Relaxed surfaces of CdRh2S4 (Fd-3m)

Miller indices refer to the conventional cell with roughly a = 10.2 Å. A slab's termination, or an adsorbate's site, needn't be the most stable one. Unless it was free, the lattice is the bulk crystal's, which may come from another functional.

A (100) slab (12 Cd, 24 Rh and 48 S atoms), relaxed in r2SCAN with the first 30 atoms held:
84
Lattice="7.2142 0 0 0 14.4284 0 0 0 29.6836" pbc="T T F"
Cd 3.607 5.411 12.291
Cd 3.607 12.625 12.291
S 1.547 1.804 13.385
S 5.667 1.804 13.385
S 1.547 9.018 13.385
S 5.667 9.018 13.385
Rh 0 0 13.567
Rh 0 3.607 13.567
Rh 0 7.214 13.567
Rh 0 10.821 13.567
S 1.547 5.411 13.748
S 5.667 5.411 13.748
S 1.547 12.625 13.748
S 5.667 12.625 13.748
Cd 3.607 1.804 14.842
Cd 3.607 9.018 14.842
S 0 3.864 15.936
S 0 6.957 15.936
S 0 11.078 15.936
S 0 14.172 15.936
Rh 1.804 5.411 16.117
Rh 5.411 5.411 16.117
Rh 1.804 12.625 16.117
Rh 5.411 12.625 16.117
S 3.607 3.864 16.299
S 3.607 6.957 16.299
S 3.607 11.078 16.299
S 3.607 14.172 16.299
Cd 0 1.804 17.392
Cd 0 9.018 17.392
Cd 0 1.791 7.771
S 2.114 5.431 8.327
S 5.1 5.431 8.327
S 2.114 12.605 8.329
S 5.1 12.605 8.329
S 2.157 1.803 8.626
S 5.057 1.803 8.626
Rh 3.607 3.7 8.606
Rh 3.607 7.265 8.605
S 2.032 9.018 8.631
S 5.182 9.018 8.631
Rh 3.607 10.771 8.607
Rh 3.607 14.336 8.608
Cd 0 5.455 9.651
Cd 0 12.58 9.652
S 3.607 7.507 10.833
S 3.607 10.529 10.834
S 3.607 0.267 10.855
S 3.607 3.341 10.852
Rh 1.807 1.804 11.027
Rh 5.407 1.804 11.027
Rh 1.819 9.018 11.031
Rh 5.396 9.018 11.031
S 0 0.248 11.188
S 0 3.359 11.186
S 0 7.467 11.2
S 0 10.568 11.202
S 2.057 5.411 18.474
S 5.157 5.411 18.474
S 2.055 12.625 18.506
S 5.16 12.625 18.506
Rh 3.607 3.609 18.65
Rh 3.607 7.214 18.65
Rh 3.607 0.028 18.663
Rh 3.607 10.794 18.664
S 2.083 1.832 18.842
S 5.132 1.832 18.842
S 2.083 8.99 18.844
S 5.131 8.99 18.844
Cd 0 5.412 19.968
Cd 0 12.623 20.069
S 3.607 0.425 21.066
Rh 1.778 1.886 21.075
Rh 5.436 1.886 21.075
S 3.607 3.46 21.051
S 3.607 7.362 21.052
Rh 1.778 8.936 21.077
Rh 5.436 8.936 21.077
S 3.607 10.396 21.067
S 0 3.332 21.303
S 0 7.49 21.306
S 0 0.336 21.378
S 0 10.486 21.381
Cd 3.607 12.625 21.76

A (111) slab (8 Cd, 16 Rh and 32 S atoms), relaxed in r2SCAN:
56
Lattice="7.2142 0 0 0 12.4954 0 0 0 26.1608" pbc="T T F"
Rh 5.411 3.057 7.494
Cd 1.804 5.266 8.347
S 1.804 7.598 8.744
S 0.327 10.28 8.717
S 3.28 10.28 8.717
S 3.865 3.981 8.815
S 6.956 3.981 8.815
Cd 5.411 11.252 8.797
S 1.804 1.045 8.947
S 5.411 1.289 8.855
S 5.411 7.275 8.873
Rh 5.411 5.236 10.133
Rh 0.002 8.328 10.077
Rh 3.605 8.328 10.077
Rh 1.804 11.451 10.126
Rh 0.02 2.056 10.185
Rh 3.587 2.056 10.185
S 1.804 9.36 11.265
S 5.411 3.129 11.369
S 5.411 9.091 11.442
S 0.266 0.13 11.531
S 3.341 0.13 11.531
S 1.804 2.798 11.531
S 3.87 6.421 11.454
S 6.951 6.421 11.454
Cd 1.804 5.224 12.295
Cd 5.411 11.445 12.397
Rh 5.411 7.309 13.039
Rh 1.804 1.021 13.122
Cd 1.804 9.381 13.764
Cd 5.411 3.106 13.866
S 5.411 5.532 14.63
S 3.873 8.2 14.63
S 6.948 8.2 14.63
S 0.263 1.91 14.707
S 3.344 1.91 14.707
S 1.804 11.734 14.719
S 1.804 5.201 14.792
S 5.411 11.465 14.896
Rh 1.804 3.094 16.027
Rh 3.627 6.275 15.975
Rh 7.194 6.275 15.975
Rh 5.411 9.375 16.035
Rh 3.61 0.002 16.084
Rh 7.212 0.002 16.084
S 5.411 7.285 17.214
S 1.804 1.055 17.288
S 0.258 4.349 17.346
S 3.349 4.349 17.346
S 1.804 7.041 17.306
S 5.411 0.732 17.417
Cd 1.804 9.573 17.364
S 3.934 10.545 17.444
S 6.887 10.545 17.444
Cd 5.411 3.064 17.814
Rh 1.804 5.273 18.667

A (100) slab (6 Cd, 12 Rh and 24 S atoms), relaxed in r2SCAN with the first 14 atoms held:
42
Lattice="7.2142 0 0 0 7.2142 0 0 0 28.5899" pbc="T T F"
Cd 1.804 3.607 12.291
S 5.411 1.547 13.385
S 5.411 5.667 13.385
Rh 0 0 13.567
Rh 3.607 0 13.567
S 1.804 1.547 13.748
S 1.804 5.667 13.748
Cd 5.411 3.607 14.842
S 0.257 0 15.936
S 3.35 0 15.936
Rh 1.804 1.804 16.117
Rh 1.804 5.411 16.117
S 0.257 3.607 16.299
S 3.35 3.607 16.299
Cd 5.411 0 7.632
S 1.804 2.102 8.276
S 1.804 5.112 8.276
S 5.411 2.143 8.622
Rh 0.05 3.607 8.566
Rh 3.557 3.607 8.566
S 5.411 5.071 8.622
Cd 1.804 0 9.671
S 3.878 3.607 10.858
S 6.943 3.607 10.858
Rh 5.411 1.803 11.031
Rh 5.411 5.411 11.031
S 3.863 0 11.184
S 6.958 0 11.184
Cd 5.411 0 17.44
S 1.804 2.04 18.489
S 1.804 5.174 18.489
Rh 3.614 3.607 18.662
Rh 7.207 3.607 18.662
S 5.411 2.104 18.839
S 5.411 5.111 18.839
Cd 1.804 0 20.097
Rh 5.411 1.825 21.043
Rh 5.411 5.39 21.043
S 3.824 3.607 21.056
S 6.997 3.607 21.056
S 3.942 0 21.339
S 6.879 0 21.339

A (311) slab (8 Cd, 16 Rh and 32 S atoms), relaxed in r2SCAN with the first 22 atoms held:
56
Lattice="7.2142 0 0 -3.6071 11.9634 0 0 0 26.6846" pbc="T T F"
Rh 1.804 2.719 11.199
Rh 0 8.701 11.199
Rh 3.607 8.701 11.199
Cd 5.411 0.544 11.584
S -1.804 10.177 11.695
S 1.804 10.022 12.023
S 0.257 4.273 12.133
S 3.35 4.273 12.133
Rh 1.804 5.982 12.738
S 0.257 7.691 13.342
S 3.35 7.691 13.342
S 1.804 1.941 13.452
S 5.411 1.786 13.78
Cd -1.804 11.42 13.891
Rh 0 3.263 14.276
Rh 3.607 3.263 14.276
Rh 1.804 9.244 14.276
Cd -1.804 7.069 14.66
S 1.804 4.739 14.771
S 5.411 4.584 15.099
S 0.257 10.798 15.209
S 3.35 10.798 15.209
S 3.82 7.015 7.035
S 5.413 0.96 7.262
S 1.791 0.686 7.579
Cd 1.766 10.637 8.017
Rh -0.005 2.143 8.198
Rh 3.588 2.13 8.197
Rh -1.985 8.238 8.245
S 5.393 3.639 8.52
Cd 2.378 5.909 8.591
S 1.805 3.511 8.925
S -0.269 9.712 9.057
S 3.856 9.779 9.109
Rh -1.81 11.462 9.676
S 0.27 1.192 10.23
S 3.334 1.186 10.23
S -1.801 7.38 10.36
Cd 5.424 4.757 10.713
S 1.81 7.216 10.691
Rh 5.42 0.515 15.81
S -0.246 2.228 16.412
S 3.866 2.234 16.417
S 1.801 8.46 16.5
S -1.807 8.326 16.857
Cd 1.888 5.972 17.047
Rh 5.419 3.872 17.243
Rh 3.601 9.799 17.275
Cd 1.818 1.223 17.351
Rh 0.021 9.763 17.367
S 1.826 11.262 17.881
S -0.27 5.296 18.162
S 3.954 5.376 18.262
S -1.844 10.978 18.265
Rh -1.573 7.037 18.671
S -0.003 8.493 19.315

A (110) slab (6 Cd, 12 Rh and 24 S atoms), relaxed in r2SCAN with the first 14 atoms held:
42
Lattice="7.2142 0 0 0 10.2024 0 0 0 23.6546" pbc="T T F"
S 5.411 0.182 10.797
S 1.804 10.021 10.797
Rh 5.411 2.551 11.054
Rh 1.804 7.652 11.054
S 5.411 4.92 11.311
S 1.804 5.283 11.311
Cd 1.804 1.275 12.857
S 3.864 2.732 12.857
S 6.957 2.732 12.857
Rh 0 5.101 12.857
Rh 3.607 5.101 12.857
S 0.257 7.47 12.857
S 3.35 7.47 12.857
Cd 5.411 8.927 12.857
S 5.411 4.655 7.122
S 1.804 5.548 7.122
S 5.411 0.107 7.661
Rh 5.411 2.489 7.66
Rh 1.804 7.713 7.66
S 1.804 10.096 7.661
Cd 1.804 4.03 9.041
Cd 5.411 6.172 9.041
Rh 0 0 9.255
Rh 3.607 0 9.255
S 3.845 2.348 9.272
S 6.977 2.348 9.272
S 0.237 7.855 9.272
S 3.37 7.855 9.272
S 5.411 4.888 14.397
S 1.804 5.315 14.397
Rh 5.411 2.517 14.696
Rh 1.804 7.686 14.696
S 5.411 0.199 14.962
S 1.804 10.003 14.962
Cd 1.804 3.381 15.904
Cd 5.411 6.821 15.904
Rh 0 0 16.261
Rh 3.607 0 16.261
S 3.874 2.301 16.5
S 6.947 2.301 16.5
S 0.267 7.901 16.5
S 3.34 7.901 16.5
